Relaxed crystal structures

HoRu2Ge2 (I4/mmm), relaxed in r2SCAN:
{"group": "I4/mmm", "cell": {"a": 4.239, "c": 9.733}, "sites": [["Ho", "2a", 0, 0, 0], ["Ru", "4d", 0, 0.5, 0.25], ["Ge", "4e", 0, 0, 0.3696]]}

KIr2Ge2 (I4/mmm), relaxed in PBEsol:
{"group": "I4/mmm", "cell": {"a": 4.149, "c": 11.099}, "sites": [["K", "2a", 0, 0, 0], ["Ir", "4d", 0, 0.5, 0.25], ["Ge", "4e", 0, 0, 0.3664]]}

BaTc2Ge2 (I4/mmm), relaxed in r2SCAN:
{"group": "I4/mmm", "cell": {"a": 4.267, "c": 12.064}, "sites": [["Ba", "2a", 0, 0, 0], ["Tc", "4d", 0, 0.5, 0.25], ["Ge", "4e", 0, 0, 0.3583]]}

KPt2Ge2 (I4/mmm), relaxed in r2SCAN:
{"group": "I4/mmm", "cell": {"a": 4.042, "c": 13.772}, "sites": [["K", "2a", 0, 0, 0], ["Pt", "4d", 0, 0.5, 0.25], ["Ge", "4e", 0, 0, 0.3569]]}

KIr2Ge2 (P4/mmm), relaxed in r2SCAN:
{"group": "P4/mmm", "cell": {"a": 4.174, "c": 11.622}, "sites": [["K", "1a", 0, 0, 0], ["K", "1d", 0.5, 0.5, 0.5], ["Ir", "4i", 0, 0.5, 0.2299], ["Ge", "2h", 0.5, 0.5, 0.1203], ["Ge", "2g", 0, 0, 0.3385]]}
